Relaxed structures: Aea2 Si2CN4(100) on I-42d ZnSnAs2(110)

3 cells of Si2CN4(100) on 2 of ZnSnAs2(110), with [011] along [1-11]; the film is strained by −1.2% and −3.0% in the plane and +2.0% along its normal. The learned potential PET-MAD placed the film on the substrate, for up to three pairs of terminations. DFT then relaxed up to 6 Å on each side of the interface, with the rest of the substrate held and the rest of the film rigid, and the same atoms of each slab alone.

The interface (44 As, 21 C, 84 N, 42 Si, 22 Sn and 22 Zn atoms), relaxed in r2SCAN+rVV10:
235
Lattice="7.1687 0 0 2.3812 13.5144 0 0 0 53.76" pbc="T T F"
As 2.604 0.789 6.682
As 4.857 4.075 6.737
As 7.378 7.546 6.682
As 2.463 10.832 6.737
Zn 2.673 3.09 7.4
Sn 5.15 6.585 7.365
Zn 7.448 9.847 7.4
Sn 2.756 13.342 7.365
Zn 3.506 0.043 8.863
As 1.245 4.325 8.917
Zn 8.281 6.801 8.863
As 6.02 11.082 8.917
Sn 5.985 3.351 8.989
Sn 3.591 10.108 8.989
As 5.871 0.737 9.123
As 3.478 7.495 9.123
As 2.344 0.762 10.952
As 7.119 7.519 10.952
Sn 2.394 3.385 11.073
Zn 4.784 6.745 11.092
Sn 7.169 10.142 11.073
Zn 2.39 13.503 11.092
As 4.85 4.293 11.179
As 2.456 11.051 11.179
As 6.029 0.924 13.039
As 3.636 7.681 13.039
Sn 3.584 0 13.137
Zn 5.972 3.379 13.137
Sn 1.191 6.757 13.137
Zn 3.578 10.136 13.137
As 1.136 4.144 13.234
As 5.911 10.901 13.234
As 4.72 4.144 15.108
As 2.327 10.901 15.108
Sn 0 0 15.205
Zn 2.388 3.379 15.205
Sn 4.775 6.757 15.205
Zn 7.162 10.136 15.205
As 2.445 0.924 15.303
As 7.22 7.681 15.303
As 1.248 4.303 17.176
As 6.023 11.06 17.176
Zn 3.584 0 17.274
Sn 5.972 3.379 17.274
Zn 1.191 6.757 17.274
Sn 3.578 10.136 17.274
As 5.917 0.765 17.371
As 3.523 7.522 17.371
As 2.333 0.765 19.245
As 7.108 7.522 19.245
Zn 0 0 19.342
Sn 2.388 3.379 19.342
Zn 4.775 6.757 19.342
Sn 7.162 10.136 19.342
As 4.833 4.303 19.439
As 2.439 11.06 19.439
As 6.029 0.924 21.313
As 3.636 7.681 21.313
Sn 3.584 0 21.411
Zn 5.972 3.379 21.411
Sn 1.191 6.757 21.411
Zn 3.578 10.136 21.411
As 1.136 4.144 21.508
As 5.911 10.901 21.508
As 4.701 4.193 23.297
Zn 2.397 3.403 23.445
As 2.299 10.846 23.363
Sn 9.528 13.457 23.427
As 2.388 0.958 23.505
Sn 4.819 6.798 23.507
Zn 7.145 10.079 23.498
As 7.313 7.634 23.7
Sn 5.953 3.358 25.4
As 1.228 4.28 25.4
As 5.888 11.068 25.395
Zn 5.88 13.477 25.399
As 5.8 0.759 25.492
Sn 3.436 10.159 25.624
Zn 1.412 6.696 25.731
As 3.71 7.523 25.791
Zn 2.473 13.25 27.072
As 2.248 0.711 27.333
Sn 2.533 3.228 27.375
Zn 5.216 6.376 27.389
As 4.964 3.983 27.662
Sn 6.912 10.89 27.756
As 2.38 10.987 27.846
As 7.596 6.567 28.06
N 1.907 3.503 29.348
N 6.367 12.336 29.298
N 7.8 7.865 29.43
Si 5.139 13.509 29.485
Si 6.665 9.14 29.571
Si 0.919 4.841 29.718
N 5.102 8.455 29.707
N 3.687 12.844 30.092
C 4.046 8.406 30.298
N 6.628 4.402 30.428
C 2.565 12.742 30.507
C 5.489 4.041 30.571
N 3.124 1.199 30.71
Si 2.858 2.905 30.668
N 4.347 3.728 30.761
Si 1.523 7.474 30.849
Si 7.084 11.886 30.785
N 1.738 5.79 30.908
N 2.994 8.334 30.884
N 7.167 10.164 30.883
N 8.613 12.623 30.952
N 6.142 12.394 32.145
N 2.106 3.351 32.156
Si 3.408 0.551 32.318
N 7.813 7.898 32.256
Si 1.936 5.03 32.45
Si 7.473 9.551 32.465
N 6.909 2.174 32.647
N 5.382 6.687 32.613
N 3.769 11.168 32.646
C 5.813 1.729 32.854
C 4.338 6.168 32.93
C 2.69 10.728 32.938
N 4.686 1.363 33.064
N 8.748 10.357 33.225
Si 1.301 2.315 33.259
N 3.271 5.707 33.25
Si 6.94 6.831 33.267
Si 5.33 11.352 33.253
N 2.096 0.807 33.41
N 7.742 5.338 33.453
N 6.11 9.844 33.451
N 1.233 3.061 34.824
N 6.806 7.566 34.824
N 5.21 12.07 34.824
Si 1.936 0.009 34.949
Si 7.509 4.514 34.949
Si 5.913 9.019 34.949
N 5.852 4.5 35.269
N 4.256 9.004 35.269
N 2.66 13.509 35.269
C 4.866 3.849 35.49
C 3.27 8.354 35.49
C 8.843 12.859 35.49
N 3.862 3.243 35.699
N 2.266 7.747 35.699
N 7.839 12.252 35.699
Si 2.346 2.643 36.072
Si 7.919 7.147 36.072
Si 6.324 11.652 36.072
N 2.571 0.961 36.223
N 0.975 5.466 36.223
N 6.548 9.971 36.223
N 1.778 3.221 37.575
N 7.351 7.726 37.575
N 5.755 12.231 37.575
Si 3.142 0.396 37.729
Si 1.546 4.9 37.729
Si 7.119 9.405 37.729
N 4.659 0.999 38.096
N 3.063 5.504 38.096
N 8.636 10.009 38.096
C 5.662 1.601 38.307
C 4.067 6.106 38.307
C 2.471 10.611 38.307
N 6.653 2.247 38.529
N 5.057 6.752 38.529
N 3.461 11.257 38.529
Si 1.141 2.268 38.847
Si 6.714 6.772 38.847
Si 5.118 11.277 38.847
N 2.031 0.814 38.978
N 7.603 5.319 38.978
N 6.008 9.823 38.978
N 1.233 3.061 40.379
N 6.806 7.566 40.379
N 5.21 12.07 40.379
Si 1.936 0.009 40.504
Si 7.509 4.514 40.504
Si 5.913 9.019 40.504
N 5.852 4.5 40.824
N 4.256 9.004 40.824
N 2.66 13.509 40.824
C 4.866 3.849 41.045
C 3.27 8.354 41.045
C 8.843 12.859 41.045
N 3.862 3.243 41.254
N 2.266 7.747 41.254
N 7.839 12.252 41.254
Si 2.346 2.643 41.626
Si 7.919 7.147 41.626
Si 6.324 11.652 41.626
N 2.571 0.961 41.778
N 0.975 5.466 41.778
N 6.548 9.971 41.778
N 1.763 3.224 43.128
N 7.336 7.729 43.128
N 5.74 12.234 43.128
Si 3.196 0.414 43.274
Si 1.6 4.919 43.274
Si 7.173 9.424 43.274
N 4.707 1.148 43.561
N 3.111 5.653 43.561
N 8.684 10.158 43.561
C 5.735 1.571 44.014
C 4.139 6.076 44.014
C 2.543 10.581 44.014
N 6.748 2.038 44.474
Si 1.259 2.274 44.475
N 5.153 6.542 44.474
Si 6.832 6.779 44.475
N 3.557 11.047 44.474
Si 5.236 11.283 44.475
N 2.129 0.804 44.559
N 7.702 5.309 44.559
N 6.106 9.814 44.559
N 1.715 3.216 45.869
N 7.287 7.72 45.869
N 5.692 12.225 45.869
Si 2.511 0.206 46.18
Si 0.915 4.711 46.18
Si 6.488 9.216 46.18
Si 3.148 2.769 46.645
Si 1.552 7.273 46.645
Si 7.125 11.778 46.645
N 4.223 4.028 46.764
C 5.434 4.138 46.846
N 2.627 8.533 46.764
C 3.838 8.642 46.846
N 8.2 13.038 46.764
C 9.411 13.147 46.846
N 6.599 4.343 46.954
N 5.003 8.848 46.954
N 3.407 13.352 46.954
N 3.426 1.254 47.084
N 1.83 5.759 47.084
N 7.403 10.264 47.084

The strained slab of Aea2 Si2CN4(100) alone (21 C, 84 N and 42 Si atoms), relaxed in r2SCAN+rVV10:
147
Lattice="7.1687 0 0 2.3812 13.5144 0 0 0 32" pbc="T T F"
N 4.139 8.702 6.968
N 6.666 7.415 7.268
N 0.596 2.906 7.426
C 3.129 8.228 7.476
Si 5.679 8.628 7.59
N 4.314 11.765 7.555
N 7.073 12.277 7.588
C 8.128 12.83 7.682
N 9.164 13.478 7.745
N 3.37 3.208 7.756
C 4.386 3.829 7.781
N 5.394 4.53 7.789
Si 7.033 4.265 7.869
Si 3.615 13.162 7.911
N 2.152 7.771 7.975
Si 1.902 2.57 8.395
Si 7.81 7.137 8.436
Si 5.734 11.543 8.389
N 6.129 9.873 8.649
N 2.122 0.875 8.675
N 7.921 5.44 8.711
N 1.749 3.212 10.027
N 7.475 7.811 10.029
N 8.466 10.458 10.042
N 5.688 12.227 10.007
Si 3.063 0.405 10.075
N 4.523 1.26 10.067
Si 1.56 4.9 10.146
Si 7.079 9.479 10.07
N 3.039 5.68 10.25
C 5.592 1.578 10.532
C 2.385 10.671 10.531
C 4.113 6.111 10.566
N 5.173 6.604 10.84
N 6.647 1.954 10.973
N 3.453 10.95 11.005
Si 1.125 2.236 11.29
Si 6.8 6.807 11.257
Si 5.1 11.252 11.293
N 2.08 0.819 11.428
N 7.687 5.347 11.438
N 6.068 9.839 11.422
N 1.235 3.056 12.808
N 6.808 7.56 12.808
N 5.212 12.065 12.808
Si 1.938 0.004 12.932
Si 7.511 4.509 12.932
Si 5.915 9.014 12.932
N 5.854 4.494 13.253
N 4.258 8.999 13.253
N 2.662 13.504 13.253
C 4.868 3.844 13.474
C 3.272 8.349 13.474
C 8.845 12.854 13.474
N 3.864 3.237 13.683
N 2.268 7.742 13.683
N 7.841 12.247 13.683
Si 2.349 2.637 14.055
Si 7.921 7.142 14.055
Si 6.325 11.647 14.055
N 2.573 0.956 14.206
N 0.977 5.461 14.206
N 6.55 9.966 14.206
N 1.78 3.216 15.559
N 7.353 7.721 15.559
N 5.757 12.226 15.559
Si 3.144 0.39 15.713
Si 1.548 4.895 15.713
Si 7.121 9.4 15.713
N 4.661 0.994 16.08
N 3.065 5.499 16.08
N 8.638 10.004 16.08
C 5.665 1.596 16.291
C 4.069 6.101 16.291
C 2.473 10.605 16.291
N 6.655 2.242 16.512
N 5.059 6.747 16.512
N 3.463 11.252 16.512
Si 1.143 2.262 16.831
Si 6.716 6.767 16.831
Si 5.12 11.272 16.831
N 2.033 0.809 16.962
N 7.605 5.314 16.962
N 6.01 9.818 16.962
N 1.235 3.056 18.363
N 6.808 7.56 18.363
N 5.212 12.065 18.363
Si 1.938 0.004 18.488
Si 7.511 4.509 18.488
Si 5.915 9.014 18.488
N 5.854 4.494 18.808
N 4.258 8.999 18.808
N 2.662 13.504 18.808
C 4.868 3.844 19.029
C 3.272 8.349 19.029
C 8.845 12.854 19.029
N 3.864 3.237 19.238
N 2.268 7.742 19.238
N 7.841 12.247 19.238
Si 2.349 2.637 19.61
Si 7.921 7.142 19.61
Si 6.325 11.647 19.61
N 2.573 0.956 19.761
N 0.977 5.461 19.761
N 6.55 9.966 19.761
N 1.765 3.219 21.112
N 7.338 7.724 21.112
N 5.742 12.229 21.112
Si 3.198 0.409 21.257
Si 1.602 4.914 21.257
Si 7.175 9.419 21.257
N 4.709 1.143 21.544
N 3.113 5.648 21.544
N 8.686 10.153 21.544
C 5.737 1.566 21.998
C 4.141 6.071 21.998
C 2.545 10.575 21.998
N 2.131 0.799 22.543
N 6.75 2.032 22.457
Si 1.261 2.269 22.459
N 7.704 5.303 22.543
N 5.155 6.537 22.457
Si 6.834 6.773 22.459
N 6.108 9.808 22.543
N 3.559 11.042 22.457
Si 5.238 11.278 22.459
N 1.717 3.21 23.852
N 7.29 7.715 23.852
N 5.694 12.22 23.852
Si 2.513 0.201 24.164
Si 0.917 4.706 24.164
Si 6.49 9.21 24.164
Si 3.15 2.763 24.628
Si 1.554 7.268 24.628
Si 7.127 11.773 24.628
N 4.225 4.023 24.748
N 2.629 8.528 24.748
N 8.202 13.033 24.748
C 5.436 4.132 24.83
C 3.84 8.637 24.83
C 9.413 13.142 24.83
N 6.601 4.338 24.938
N 5.005 8.842 24.938
N 3.409 13.347 24.938
N 3.428 1.249 25.067
N 1.832 5.754 25.067
N 7.405 10.259 25.067
